Relaxed structures: amorphous SiO2/HfO2 with an oxide layer of 50% B and 50% Ho

Each slab has the added oxide between SiO2 below and HfO2 above. Learned potentials melted, quenched and relaxed it. DFT then relaxed only its middle, for up to 12 steps.

A slab (B4Hf24Ho4O108Si24), relaxed in r2SCAN:
164
Lattice="10.5 0 0 0 10.5 0 0 0 29" pbc="T T F"
O 7.487 4.775 5.23
O 4.785 4.361 5.339
O 6.222 2.207 5.502
O 2.153 3.563 5.699
O 9.976 4.324 5.663
O 9.567 6.902 5.695
Si 6.265 3.812 5.788
O 1.538 8.068 5.915
O 0.274 1.742 5.989
Si 8.825 5.439 5.993
O 9.984 9.557 6.084
O 6.051 10.086 6.062
O 8.296 1.01 6.156
Si 0.625 3.317 6.233
Si 3.409 4.463 6.222
O 2.889 5.972 6.244
O 4.306 8.141 6.319
Si 10.488 8.053 6.433
Si 6.728 1.001 6.486
Si 9.77 0.587 6.577
Si 2.859 7.511 6.684
Si 5.507 8.925 7.065
O 6.395 3.799 7.409
O 8.242 5.737 7.479
O 6.797 7.999 7.503
O 0.604 3.731 7.788
O 3.838 4.085 7.756
O 6.477 1.127 8.114
O 0.049 7.833 8.085
O 9.853 0.628 8.183
Si 7.15 6.618 8.296
O 2.609 7.785 8.267
Si 5.287 4.387 8.418
O 4.895 9.647 8.384
O 5.663 5.964 8.484
Si 10.248 9.526 8.816
Si 5.302 0.56 9.071
O 3.964 1.481 9.102
Si 0.712 3.632 9.428
O 8.908 9.184 9.627
O 1.149 9.551 9.623
Si 2.264 8.333 9.74
O 7.696 6.831 9.787
O 2.255 3.339 9.926
O 5.02 3.754 9.876
O 10.186 2.544 10.031
O 0.254 5.091 9.992
Si 3.733 2.741 10.124
O 5.896 0.562 10.589
O 1.782 7.09 10.642
Si 8.525 7.937 10.566
O 3.468 8.952 10.629
Si 0.542 6.187 11.132
O 9.828 7.313 11.29
Si 9.82 2.098 11.577
O 4.063 2.205 11.634
O 9.494 0.531 11.821
O 7.702 8.592 11.795
Si 5.211 1.088 11.974
O 8.427 2.987 11.987
O 5.212 7.765 12.201
Si 3.99 8.847 12.165
O 0.583 2.525 12.462
O 0.762 5.56 12.581
O 4.425 10.342 12.617
Si 6.651 7.955 12.924
O 6.274 1.719 13.07
Ho 9.572 9.379 13.138
O 2.876 8.339 13.221
Si 7.639 2.703 13.366
O 1.223 10.095 13.522
O 7.478 6.764 13.569
B 1.659 8.812 13.651
O 6.474 9.238 13.874
O 0.728 7.903 14.098
O 8.818 1.943 14.231
Ho 1.062 1.696 14.274
O 6.973 3.763 14.398
Hf 0.994 5.842 14.508
O 1.03 3.827 14.973
O 8.855 9.989 14.99
B 6.138 9.434 15.199
O 3.068 2.07 15.271
O 2.873 5.678 15.365
Ho 7.398 5.788 15.42
O 5.288 6.208 15.401
Ho 5.31 2.111 15.451
Si 8.749 0.983 15.561
O 5.375 10.451 15.568
B 4.248 5.465 15.679
O 9.982 5.936 15.766
O 6.69 8.427 16.031
O 10.194 1.278 16.283
O 7.376 1.416 16.312
Hf 2.412 3.672 16.333
O 4.402 4.235 16.373
B 7.691 8.374 16.942
O 8.239 7.161 17.251
O 5.013 2.026 17.704
O 1.303 4.843 17.732
O 8.047 9.478 17.71
O 1.858 2.282 17.814
O 8.596 4.413 17.819
Hf 9.976 5.817 17.85
O 1.683 10.128 18.01
Hf 6.731 0.754 18.236
O 5.014 9.981 18.207
Hf 0.059 0.989 18.328
Hf 3.4 0.822 18.426
O 8.636 1.484 18.513
O 10.317 7.568 18.986
O 3.192 7.635 19.148
Hf 8.477 3.319 19.488
Hf 5.075 3.54 19.529
Hf 1.617 3.724 19.474
O 6.667 7.536 19.479
Hf 4.928 8.518 19.545
Hf 8.363 8.515 19.525
Hf 1.537 8.697 19.456
O 6.637 2.218 19.643
O 0.042 2.424 19.677
O 3.402 2.242 19.79
O 6.739 4.668 19.935
O 3.385 4.767 19.898
O 10.292 4.901 19.876
O 10.28 10.042 19.855
O 3.25 10.042 20.02
O 6.966 10.052 19.963
O 1.553 3.647 21.578
O 5.056 3.643 21.577
O 8.55 3.645 21.576
O 1.558 8.896 21.582
O 5.051 8.895 21.576
O 8.552 8.894 21.579
O 1.553 0.924 21.774
O 5.051 0.923 21.775
O 8.553 0.921 21.773
O 1.554 6.175 21.773
O 5.053 6.172 21.771
O 8.554 6.173 21.773
Hf 3.303 5.06 22.059
Hf 6.802 5.06 22.059
Hf 10.303 5.061 22.06
Hf 3.302 10.309 22.064
Hf 6.801 10.31 22.061
Hf 10.303 10.311 22.064
Hf 1.553 2.397 23.163
Hf 5.052 2.397 23.164
Hf 8.552 2.398 23.161
Hf 1.555 7.645 23.165
Hf 5.053 7.646 23.161
Hf 8.553 7.646 23.164
O 3.304 3.692 23.535
O 6.803 3.694 23.537
O 10.3 3.693 23.534
O 3.306 8.941 23.541
O 6.8 8.943 23.535
O 10.302 8.942 23.539
O 3.301 1.25 23.59
O 6.803 1.252 23.585
O 10.302 1.252 23.588
O 3.304 6.499 23.586
O 6.803 6.501 23.585
O 10.304 6.501 23.587

A slab (B4Hf24Ho4O108Si24), relaxed in r2SCAN:
164
Lattice="10.5 0 0 0 10.5 0 0 0 29" pbc="T T F"
O 8.751 1.072 5.241
O 0.899 1.515 5.358
O 9.747 3.645 5.449
O 7.981 8.925 5.519
O 6.188 0.344 5.719
O 9.071 6.394 5.725
O 3.649 1.097 5.773
Si 9.928 2.061 5.829
Si 7.746 10.481 5.958
O 7.373 4.471 6.098
Si 8.949 4.845 6.23
Si 2.13 1.106 6.356
Si 8.864 7.868 6.4
O 10.311 8.581 6.479
Si 5.07 1.144 6.571
O 5.533 2.681 6.737
O 1.906 10.106 6.933
Si 6.373 3.944 7.248
O 9.815 1.931 7.458
O 2.064 2.247 7.49
O 8.029 0.079 7.564
O 5.334 5.141 7.589
Si 0.784 9.171 7.616
O 9.45 4.824 7.787
O 8.181 7.773 7.885
O 4.922 0.519 8.071
O 1.421 7.861 8.302
Si 9.256 0.728 8.397
O 7.304 3.575 8.542
O 10.433 10.126 8.628
O 3.167 4.187 8.738
Si 4.35 5.271 8.857
O 3.718 6.763 8.937
Si 2.384 2.801 8.953
Si 8.54 4.489 9.115
Si 7.923 7.442 9.434
Si 2.673 7.907 9.395
O 3.325 9.393 9.408
Si 4.11 0.325 9.455
O 7.861 5.853 9.64
O 8.61 1.243 9.739
O 3.11 1.582 9.713
O 1.075 3.254 9.697
O 6.583 8.01 10.189
O 9.194 8.066 10.229
O 4.978 4.927 10.324
O 9.33 3.932 10.423
O 5.119 0.4 10.697
O 2.183 7.62 10.933
Si 0.199 3.253 11.008
Si 9.003 1.136 11.278
O 10.491 1.707 11.473
Si 6.319 7.906 11.823
Si 9.116 8.605 11.751
O 8.758 10.169 11.837
Si 4.87 5.159 11.923
O 8.053 2.111 12.11
O 5.423 6.634 12.217
Si 4.906 0.115 12.288
O 0.918 3.931 12.263
O 0.101 8.506 12.334
Si 1.525 7.771 12.398
O 5.439 9.089 12.418
O 3.359 4.932 12.542
O 7.848 7.861 12.462
O 5.886 4.139 12.653
O 3.522 0.507 12.944
O 1.106 6.318 13.022
O 5.975 0.969 13.155
Si 1.865 4.856 13.19
Si 7.386 1.602 13.47
O 2.462 8.385 13.545
B 6.802 4.259 13.66
O 7.414 5.347 14.144
O 7.098 3.021 14.265
O 8.255 0.877 14.603
O 1.589 4.64 14.771
B 2.761 8.389 14.9
O 10.241 8.741 15.048
Ho 3.635 1.035 15.055
Ho 0.298 6.487 15.323
O 4.855 5.357 15.396
O 3.634 9.31 15.351
O 1.639 1.642 15.647
Ho 10.254 0.608 15.766
O 4.068 3.113 15.772
Hf 6.633 6.171 15.842
O 2.143 7.522 15.797
O 6.086 7.993 15.795
B 4.99 4.103 15.908
B 9.206 8.495 15.869
O 5.757 0.637 15.987
O 8.741 7.174 16.049
Hf 7.117 2.037 16.246
O 9.149 2.485 16.447
O 6.232 3.861 16.527
Ho 2.124 3.536 16.779
O 8.802 9.386 16.811
Hf 5.075 9.316 16.902
O 0.397 6.143 17.488
O 3.734 0.366 17.554
O 3.217 5.364 17.73
O 7.086 6.205 17.842
O 0.044 0.727 17.908
Hf 2.309 7.214 17.955
O 3.969 8.154 18.028
O 7.46 1.556 18.14
Hf 8.197 7.917 18.21
Hf 9.455 2.395 18.427
O 0.58 3.608 18.427
O 6.574 9.125 18.403
O 3.16 2.993 18.794
O 1.102 8.582 18.784
Hf 3.596 1.157 19.267
Hf 0.023 5.31 19.346
O 5.597 3.769 19.357
O 8.766 4.05 19.379
Hf 3.873 4.788 19.525
Hf 6.982 5.067 19.543
Hf 0.227 10.106 19.547
Hf 7.254 0.149 19.558
O 8.842 9.226 19.57
O 8.889 6.564 19.789
O 1.913 6.085 19.875
O 1.787 0.876 20.045
O 5.454 0.959 20.025
O 5.34 6.23 20.04
O 9.031 1.183 20.064
O 3.643 5.108 21.647
O 7.144 5.109 21.645
O 0.143 10.365 21.645
O 3.644 10.36 21.643
O 7.148 10.359 21.643
O 0.151 5.116 21.65
O 0.146 2.393 21.836
O 3.646 2.386 21.84
O 7.148 2.385 21.839
O 0.148 7.641 21.839
O 3.646 7.635 21.842
O 7.147 7.635 21.84
Hf 1.894 1.274 22.125
Hf 5.395 1.272 22.127
Hf 8.898 1.273 22.129
Hf 1.896 6.522 22.134
Hf 5.396 6.522 22.131
Hf 8.898 6.524 22.129
Hf 0.147 3.859 23.231
Hf 3.645 3.857 23.231
Hf 7.147 3.857 23.229
Hf 0.147 9.111 23.229
Hf 3.647 9.109 23.227
Hf 7.148 9.108 23.228
O 1.896 5.152 23.61
O 5.394 5.15 23.603
O 8.893 5.151 23.601
O 1.895 10.403 23.598
O 5.396 10.401 23.6
O 8.895 10.402 23.604
O 1.894 2.709 23.654
O 5.397 2.709 23.653
O 8.898 2.71 23.657
O 1.896 7.962 23.657
O 5.397 7.96 23.654
O 8.898 7.96 23.656

A slab (B4Hf24Ho4O108Si24), relaxed in r2SCAN:
164
Lattice="10.5 0 0 0 10.5 0 0 0 30" pbc="T T F"
O 8.5 3.417 5.422
O 6.526 1.433 5.94
Si 7.221 2.867 6.341
O 3.839 0.305 6.51
O 5.876 3.805 6.554
Si 9.366 3.855 6.811
Si 5.399 0.698 6.906
O 0.466 3.497 7.031
O 9.153 5.465 6.963
O 6.089 9.77 7.174
O 1.533 9.385 7.361
Si 2.679 0.043 7.657
O 8.234 2.994 7.693
O 3.312 3.668 7.654
O 7.688 7.738 7.752
O 1.906 1.447 7.889
Si 4.943 3.433 7.865
Si 1.785 3.06 7.956
O 5.182 1.82 8.097
Si 8.811 6.591 8.084
O 10.291 7.312 8.277
Si 6.584 8.789 8.341
Si 1.046 8.331 8.54
O 5.672 4.279 9.044
O 2.461 7.602 8.983
O 5.242 8.067 8.964
O 3.459 9.999 9.003
O 8.081 5.749 9.282
O 7.314 9.8 9.39
O 1.367 3.552 9.453
Si 3.756 8.474 9.535
O 0.505 9.265 9.754
Si 6.891 4.83 9.965
O 7.563 3.615 10.736
Si 2.166 3.748 10.89
O 3.218 5.069 10.921
Si 7.635 10.022 10.966
O 8.029 1.073 11.127
O 5.959 5.672 11.112
O 3.724 8.427 11.143
Si 0.012 8.921 11.215
O 3.169 2.502 11.253
O 8.936 9.128 11.338
O 0.255 7.35 11.581
Si 7.295 2.363 11.738
O 5.718 1.944 11.768
Si 4.505 5.294 11.882
O 6.532 9.381 11.917
O 1.058 3.893 12.026
O 0.874 9.869 12.208
Si 4.318 2.406 12.416
Ho 6.759 7.421 12.65
Si 3.643 8.129 12.729
O 4.662 3.992 12.829
O 8.587 6.482 12.773
O 4.473 6.674 12.827
Si 10.102 6.853 13.009
O 7.848 2.807 13.171
O 2.186 7.894 13.335
O 3.877 1.443 13.639
Si 1.173 9.156 13.631
O 4.291 9.309 13.62
Si 0.912 4.14 13.655
O 0.402 5.69 13.746
O 10.241 8.333 13.929
O 9.158 0.671 14.003
O 10.256 3.155 14.204
Si 8.924 2.233 14.277
O 2.316 3.997 14.399
Si 3.619 0.051 14.519
O 1.981 10.202 14.554
O 6.969 7.78 14.705
Ho 8.406 9.497 15.092
O 8.186 2.413 15.746
O 4.144 0.228 15.997
O 6.747 0.444 15.991
O 0.744 7.254 16.018
Ho 3.417 3.905 16.216
B 7.878 1.205 16.33
B 2.021 6.878 16.371
O 2.997 7.811 16.402
Hf 6.774 6.851 16.491
O 5.495 5.349 16.693
O 8.825 8.078 16.674
O 8.919 0.387 16.77
O 2.19 5.58 16.804
O 8.906 5.635 16.821
Si 9.921 6.923 16.886
O 1.829 2.639 16.951
O 5.334 8.183 16.991
B 3.976 7.957 17.454
Hf 5.479 0.027 17.65
B 0.763 2.759 17.725
O 0.157 1.664 18.32
O 3.711 9.169 18.316
O 7.039 1.385 18.417
O 0.375 3.968 18.409
O 0.089 6.653 18.413
O 4.085 1.301 18.473
O 7.101 6.657 18.531
O 3.813 6.811 18.456
Ho 2.029 0.23 18.6
O 3.662 4.156 18.601
O 7.146 9.406 18.59
O 0.102 9.489 18.651
Hf 8.809 0.13 18.816
O 7.148 4.153 18.805
Hf 1.989 5.421 18.938
Hf 5.417 5.356 18.938
Hf 8.768 5.374 18.962
Hf 3.85 2.575 20.131
Hf 7.084 2.581 20.14
Hf 0.158 8.139 20.121
Hf 7.077 8.111 20.146
O 1.977 1.686 20.198
Hf 0.201 2.742 20.227
O 1.905 6.93 20.209
Hf 3.745 8.142 20.186
O 8.939 1.598 20.258
O 8.896 6.909 20.266
O 5.418 6.805 20.378
O 2.007 9.422 20.527
O 5.474 1.609 20.637
O 5.347 4.113 20.566
O 1.803 4.232 20.573
O 9.129 4.169 20.552
O 5.381 9.313 20.615
O 8.884 9.404 20.578
O 3.681 8.26 22.25
O 0.182 3.016 22.257
O 3.679 3.009 22.259
O 7.176 3.012 22.262
O 0.18 8.266 22.258
O 7.18 8.264 22.254
O 0.182 0.292 22.444
O 7.182 0.291 22.447
O 3.68 5.534 22.446
O 7.182 5.539 22.449
O 3.682 0.287 22.452
O 0.179 5.543 22.455
Hf 1.927 4.424 22.741
Hf 5.43 4.42 22.74
Hf 8.931 4.426 22.742
Hf 1.931 9.674 22.736
Hf 5.432 9.674 22.736
Hf 8.932 9.675 22.737
Hf 0.182 1.759 23.839
Hf 3.681 1.758 23.843
Hf 7.182 1.757 23.842
Hf 0.181 7.013 23.843
Hf 3.681 7.008 23.834
Hf 7.181 7.01 23.837
O 1.927 3.051 24.215
O 5.426 3.053 24.219
O 8.933 3.051 24.213
O 1.933 8.303 24.209
O 5.43 8.302 24.208
O 8.93 8.305 24.21
O 1.929 0.609 24.265
O 5.434 0.611 24.264
O 8.932 0.609 24.265
O 1.933 5.862 24.266
O 5.431 5.861 24.26
O 8.928 5.863 24.271

A slab (B4Hf24Ho4O108Si24), relaxed in r2SCAN:
164
Lattice="10.5 0 0 0 10.5 0 0 0 29" pbc="T T F"
O 1.021 2.878 5.383
O 8.848 3.365 5.363
O 9.662 0.844 5.514
O 3.728 3.622 5.549
O 8.934 8.699 5.511
O 1.872 5.429 5.57
O 8.555 5.945 5.593
O 6.349 4.383 5.845
O 5.6 1.878 5.851
Si 10.038 2.383 5.903
Si 2.183 3.877 5.979
Si 7.954 4.515 6.11
O 3.03 7.819 6.198
Si 8.817 10.15 6.246
Si 5.149 3.364 6.297
Si 9.135 7.288 6.312
O 4.617 9.996 6.366
O 7.244 10.468 6.362
Si 1.817 6.752 6.525
O 0.26 7.228 6.49
Si 5.798 0.552 6.742
Si 4.233 8.568 7.032
O 5.679 7.827 7.227
O 10.024 2.492 7.531
O 2.139 3.711 7.6
O 8.171 4.303 7.725
O 8.223 7.359 7.671
O 9.385 9.998 7.747
O 4.959 3.397 7.925
O 2.187 6.271 8.037
O 5.723 0.973 8.324
Si 6.803 7.678 8.396
Si 9.48 3.697 8.473
O 3.749 8.803 8.546
O 1.15 9.013 8.544
O 0.044 4.913 8.576
Si 1.66 4.864 8.632
Si 10.202 9.527 9.028
Si 5.117 2.274 9.089
O 6.161 6.585 9.439
O 7.032 8.974 9.375
Si 2.467 8.917 9.486
O 3.638 1.982 9.696
O 9.463 8.325 9.886
O 9.264 3.231 10.003
O 2.318 4.613 10.05
O 10.387 0.235 10.117
O 6.076 2.567 10.378
O 2.749 10.168 10.43
O 2.217 7.74 10.54
Si 8.044 8.684 10.635
Si 3.338 1.03 10.974
Si 5.91 6.752 11.05
O 7.311 7.514 11.524
Si 9.687 3.329 11.56
Si 2.149 4.631 11.642
O 4.579 7.548 11.578
O 8.424 9.914 11.577
Si 9.83 0.243 11.658
O 5.736 5.282 11.662
O 4.713 0.888 11.821
Si 5.981 1.911 11.893
O 0.566 4.207 11.87
O 2.191 1.581 11.96
Si 2.973 7.514 11.962
O 9.774 1.811 12.139
O 3.476 3.888 12.205
O 2.318 6.072 12.325
O 8.62 4.083 12.507
O 7.24 1.28 12.575
Si 4.881 4.49 12.797
O 0.208 10.012 12.777
O 5.741 3.12 13.024
O 2.563 8.455 13.191
B 2.17 1.639 13.327
Ho 9.588 5.621 13.77
O 1.576 2.69 13.883
O 2.744 0.632 14.136
Ho 7.993 2.49 14.129
O 4.773 5.304 14.151
Hf 1.22 9.392 14.346
O 1.132 5.643 14.735
O 7.817 6.341 14.726
O 10.235 7.922 14.884
O 9.706 3.779 14.957
Hf 1.137 3.816 15.425
O 0.62 0.511 15.572
O 8.71 0.921 15.597
O 5.608 1.665 15.601
Ho 6.06 5.4 15.804
Hf 3.759 1.154 15.884
O 7.01 3.464 16.022
B 9.985 0.945 16.112
O 2.913 3.009 16.146
Hf 8.382 7.75 16.072
O 1.974 8.598 16.182
Hf 0.919 6.827 16.413
O 7.107 9.46 16.369
B 6.404 2.35 16.506
O 4.208 9.798 16.776
O 9.591 6.4 16.993
O 6.702 7.071 17.097
O 1.323 4.886 17.246
O 4.42 5.253 17.307
O 9.921 1.378 17.455
O 9.331 9.014 17.459
Hf 5.707 8.739 17.639
Hf 8.122 0.181 17.713
O 6.614 1.828 17.767
O 3.67 1.55 17.853
Hf 2.649 9.102 18.134
Hf 3.102 3.666 18.186
O 4.107 7.507 18.198
B 3.923 6.12 18.272
O 1.302 7.55 18.419
O 6.535 10.051 18.872
O 1.182 10.133 18.976
O 1.438 3.028 19.087
Ho 10.363 4.841 19.08
O 3.161 5.573 19.217
Hf 10.183 8.461 19.229
Hf 5.082 1.179 19.252
Hf 0.223 1.491 19.337
O 9.352 3.005 19.642
O 3.926 10.053 19.566
O 9.161 10.324 19.613
O 4.261 2.996 19.702
O 9.355 6.704 19.693
O 10.461 1.339 21.332
O 10.461 4.834 21.336
O 10.462 8.34 21.334
O 5.214 1.342 21.352
O 5.212 4.84 21.351
O 5.214 8.336 21.35
O 2.686 1.338 21.539
O 7.933 1.335 21.535
O 2.687 4.835 21.541
O 7.932 4.837 21.529
O 2.688 8.339 21.541
O 7.933 8.335 21.526
Hf 3.804 3.086 21.837
Hf 9.05 3.087 21.814
Hf 3.805 6.588 21.834
Hf 9.052 6.586 21.814
Hf 3.802 10.089 21.833
Hf 9.05 10.086 21.813
Hf 1.209 1.336 22.922
Hf 6.469 1.334 22.933
Hf 1.213 4.833 22.924
Hf 6.469 4.836 22.93
Hf 1.213 8.337 22.921
Hf 6.471 8.333 22.929
O 5.175 3.09 23.31
O 7.617 3.087 23.347
O 10.419 3.085 23.289
O 5.173 6.587 23.31
O 7.618 6.586 23.345
O 10.42 6.587 23.288
O 5.173 10.089 23.305
O 7.617 10.08 23.347
O 10.417 10.092 23.287
O 2.361 3.083 23.358
O 2.36 6.586 23.351
O 2.358 10.086 23.354

A slab (B4Hf24Ho4O108Si24), relaxed in r2SCAN:
164
Lattice="10.5 0 0 0 10.5 0 0 0 29" pbc="T T F"
O 0.058 4.29 5.235
O 0.013 8.662 5.227
O 9.067 2.102 5.344
O 8.322 10.027 5.306
O 1.52 6.485 5.478
O 8.272 7.332 5.501
O 6.614 1.457 5.625
O 2.605 4.09 5.6
O 2.578 8.879 5.567
O 8.034 4.657 5.697
Si 9.26 3.594 5.904
Si 9.034 8.709 5.877
Si 8.101 0.973 5.98
Si 1.323 4.971 5.975
Si 1.286 8.006 5.956
O 4.821 10.1 5.99
O 4.25 2.17 6.084
O 4.728 7.453 6.121
O 4.949 4.838 6.423
Si 3.943 8.838 6.417
Si 5.319 1.043 6.48
Si 3.852 3.66 6.513
Si 8.076 6.075 6.505
Si 5.199 6.271 7.127
O 6.773 6.34 7.388
O 9.481 3.463 7.521
O 9.126 8.83 7.501
O 8.233 0.871 7.603
O 1.112 4.947 7.603
O 9.29 6.03 7.586
O 1.049 8.034 7.568
O 3.565 8.89 7.996
O 5.707 0.946 8.071
O 3.523 3.583 8.073
Si 10.117 4.784 8.225
Si 10.39 8.672 8.504
O 4.507 6.543 8.575
Si 7.152 0.854 8.822
O 1.491 1.993 8.85
O 0.243 10.11 9.118
Si 4.045 7.964 9.247
Si 2.726 2.963 9.357
O 7.497 9.996 9.556
O 9.935 7.639 9.715
O 10.029 4.914 9.789
Si 0.614 1.018 9.852
O 7.275 2.063 9.861
O 5.317 8.598 10.101
O 9.845 1.884 10.345
O 3.667 2.072 10.352
O 2.128 4.076 10.389
O 2.911 7.861 10.392
Si 10.123 6.288 10.633
Ho 7.868 8.388 10.72
Si 8.388 2.235 11.037
O 1.609 0.612 11.07
O 8.069 3.798 11.382
O 1.004 6.223 11.373
Si 3.06 1.155 11.561
O 8.787 6.267 11.563
Si 5.145 9.241 11.633
Si 2.007 4.951 11.746
O 4.133 10.452 11.73
O 3.369 5.798 11.98
Si 3.048 7.401 11.989
O 9.218 9.081 12.082
O 6.604 9.43 12.227
O 8.274 1.318 12.335
Si 8.241 4.952 12.482
O 4.584 7.935 12.451
O 2.828 1.936 12.952
O 2.099 8.063 13.04
O 1.44 4.386 13.106
O 7.06 5.566 13.378
Hf 8.329 10.135 13.389
O 9.263 4.339 13.557
B 2.174 1.458 14.102
Ho 5.686 7.055 14.357
O 2.404 0.235 14.567
O 6.951 0.771 14.633
O 6.521 3.127 14.561
O 7.39 8.609 14.745
O 1.25 2.28 14.766
Hf 0.415 4.241 14.813
O 9.743 0.06 14.919
B 6.25 1.913 14.972
O 3.679 6.447 15.008
Ho 2.57 8.657 15.024
O 10.383 8.242 15.142
Hf 7.876 4.385 15.413
O 4.776 8.845 15.364
B 10.429 9.504 15.501
O 9.55 5.573 15.746
O 9.511 3.012 15.778
O 5.236 1.527 15.886
Hf 6.27 9.91 15.996
O 6.691 6.058 16.079
O 1.934 4.73 16.251
Hf 0.086 1.453 16.424
Si 2.984 6.024 16.392
Ho 8.649 7.486 16.37
O 0.72 9.891 16.608
O 2.106 7.307 16.855
O 7.275 3.71 17.211
B 4.887 1.41 17.251
O 7.734 9.387 17.279
O 4.059 5.311 17.438
O 1.458 2.192 17.548
O 5.196 0.152 17.686
O 9.118 1.231 17.906
Hf 2.759 3.579 17.918
O 4.351 2.386 17.977
Hf 6.169 5.673 18.079
O 8.002 6.348 18.274
O 9.726 8.118 18.315
Hf 1.332 8.739 18.385
O 3.192 9.225 18.421
O 5.534 7.477 18.707
Hf 8.351 2.953 18.758
O 9.694 4.299 18.883
Hf 8.814 9.956 18.998
Hf 4.965 9.275 19.287
Hf 9.642 6.246 19.411
O 0.442 10.163 19.493
O 6.847 10.405 19.543
O 6.824 4.223 19.568
O 2.304 4.143 19.662
O 1.126 7.168 19.702
O 8.342 1.743 20.587
O 3.577 9.859 20.868
O 0.501 2.042 20.974
O 0.132 5.361 21.093
O 8.414 6.405 21.092
O 8.586 9.236 21.148
O 4.997 5.619 21.208
O 5.902 8.993 21.29
Hf 1.791 0.442 21.489
Hf 1.505 3.788 21.454
Hf 6.489 4.1 21.475
Hf 6.931 0.339 21.557
O 5.794 2.179 21.63
Hf 1.397 7.049 21.711
O 0.939 9.018 21.826
O 2.818 2.338 21.981
Hf 7.069 7.522 22.237
Hf 9.489 2.024 22.4
O 8.122 3.519 22.521
O 2.433 5.244 22.46
Hf 9.277 5.332 22.617
Hf 4.277 9.159 22.692
O 6.999 5.595 22.923
O 2.98 7.572 22.919
Hf 9.662 9.302 22.858
O 0.309 0.574 23.01
O 0.085 3.712 23.043
Hf 4.287 5.832 23.023
O 8.311 0.48 23.065
Hf 4.404 1.929 23.063
O 10.361 6.992 23.103
O 3.082 0.221 23.222
O 5.595 0.239 23.183
O 4.734 3.879 23.538
O 5.366 7.545 23.456
O 8.128 8.28 23.63

A slab (B4Hf24Ho4O108Si24), relaxed in r2SCAN:
164
Lattice="10.5 0 0 0 10.5 0 0 0 29" pbc="T T F"
O 4.976 3.59 5.458
O 7.311 4.863 5.509
O 5.118 6.359 5.518
O 6.064 8.851 5.57
O 5.819 0.955 5.659
O 8.28 0.032 5.79
O 0.345 1.408 5.836
O 8.697 2.614 5.764
O 3.318 1.573 5.936
Si 5.746 4.946 5.974
Si 4.845 2.131 6.21
Si 5.002 7.804 6.248
O 3.46 8.271 6.173
Si 6.719 10.214 6.195
Si 9.296 1.217 6.34
Si 8.514 4.124 6.322
O 9.864 5.05 6.267
Si 1.825 1.175 6.514
O 1.703 10.051 6.519
O 1.164 7.209 6.725
Si 2.095 8.552 7
Si 0.31 5.913 7.299
O 5.679 4.941 7.607
O 5.481 2.404 7.72
O 1.847 2.175 7.802
O 7.958 3.794 7.818
O 5.318 7.782 7.848
O 6.62 9.999 7.832
O 9.252 0.925 7.969
O 1.253 4.799 8.031
Si 6.4 3.652 8.291
O 9.771 6.56 8.324
O 2.117 8.838 8.598
Si 1.799 3.466 8.78
Si 5.643 9.071 8.781
O 8.858 8.914 8.998
O 4.357 10.012 9.099
Si 8.914 0.036 9.291
Si 9.137 7.404 9.524
O 3.041 3.812 9.737
Si 2.911 9.689 9.722
O 6.552 4.07 9.848
O 0.72 2.777 9.89
O 7.781 6.554 9.857
O 7.645 0.769 10.016
O 2.244 0.6 10.091
O 6.253 8.67 10.213
O 10.233 0.218 10.274
Si 0.896 1.34 10.651
Si 7.102 5.349 10.696
O 10.206 7.38 10.731
O 2.928 6.072 10.87
O 2.935 8.771 11.056
Si 2.835 4.49 11.222
O 5.756 2.183 11.433
Si 7.047 1.185 11.489
O 5.761 5.85 11.485
Si 6.937 8.969 11.689
O 8.507 9.161 11.685
O 8.256 4.891 11.764
Si 2.899 7.356 11.873
O 1.457 4.281 12.06
O 3.844 3.776 12.245
Ho 10.39 5.806 12.237
Ho -0.001 9.134 12.212
O 6.359 10.387 12.189
O 0.912 1.289 12.259
O 8.193 1.919 12.339
B 5.506 6.91 12.309
Si 5.012 2.788 12.732
O 1.527 7.378 12.686
O 6.519 7.75 12.661
O 4.246 7.199 12.759
Hf 8.047 3.611 13.4
O 4.401 1.608 13.65
O 6.016 3.702 13.625
O 9.639 7.351 13.586
O 9.966 4.2 13.846
Ho 1.275 2.784 13.909
O 0.213 9.207 14.531
B 10.316 7.88 14.624
O 7.827 4.989 14.975
O 10.35 1.452 15.148
O 7.791 2.381 15.116
O 2.55 1.077 15.257
Si 4.12 1.607 15.283
O 4.162 3.155 15.731
O 1.116 4.062 15.744
O 0.097 7.063 15.704
Hf 9.656 5.157 15.799
Si 9.056 1.945 15.987
Ho 6.131 3.937 16.012
Hf 1.132 10.318 16.024
O 5.221 0.807 16.162
O 2.255 8.791 16.453
O 9.445 3.272 16.956
O 8.638 0.933 17.165
O 5.415 5.676 17.345
O 8.247 5.934 17.293
O 5.233 8.873 17.454
O 7.684 9.032 17.476
O 10.485 9.252 17.496
Hf 1.129 7.545 17.566
Hf 6.401 0.182 17.703
O 1.197 1.437 17.679
Hf 1.19 3.575 17.659
O 0.304 5.54 17.667
Hf 6.627 7.315 17.868
O 6.682 2.525 17.972
O 2.788 4.265 18.436
O 2.842 7.206 18.628
B 1.237 0.533 18.74
B 6.605 3.492 18.947
Hf 4.12 5.569 18.94
O 2.291 10.229 18.929
Hf 8.893 2.088 18.993
Hf 9.236 5.653 19.038
Hf 3.947 9.052 18.985
Hf 9.05 9.162 18.994
O 5.241 0.113 19.34
O 7.911 0.353 19.397
O 10.427 3.651 19.385
O 7.856 3.921 19.372
O 7.978 7.34 19.37
O 10.497 7.415 19.38
O 0.042 0.476 19.466
O 5.458 3.989 19.462
O 5.292 7.326 19.485
O 4.068 2.079 21.133
O 9.319 2.075 21.132
O 4.07 5.572 21.128
O 9.318 5.577 21.128
O 4.068 9.088 21.125
O 9.316 9.087 21.124
O 1.343 2.077 21.331
O 6.594 2.074 21.322
O 1.34 5.574 21.325
O 6.592 5.57 21.328
O 1.341 9.078 21.321
O 6.59 9.073 21.325
Hf 0.225 0.327 21.616
Hf 5.475 0.324 21.614
Hf 0.227 3.823 21.619
Hf 5.475 3.82 21.619
Hf 0.228 7.327 21.612
Hf 5.481 7.322 21.615
Hf 2.812 2.075 22.719
Hf 8.058 2.071 22.714
Hf 2.813 5.574 22.71
Hf 8.063 5.571 22.713
Hf 2.812 9.079 22.709
Hf 8.063 9.075 22.71
O 1.659 0.324 23.143
O 4.101 0.327 23.087
O 6.908 0.324 23.14
O 9.35 0.323 23.089
O 1.662 3.828 23.145
O 4.103 3.826 23.091
O 6.911 3.819 23.144
O 9.351 3.826 23.088
O 1.666 7.326 23.134
O 4.105 7.328 23.081
O 6.916 7.322 23.14
O 9.355 7.328 23.081
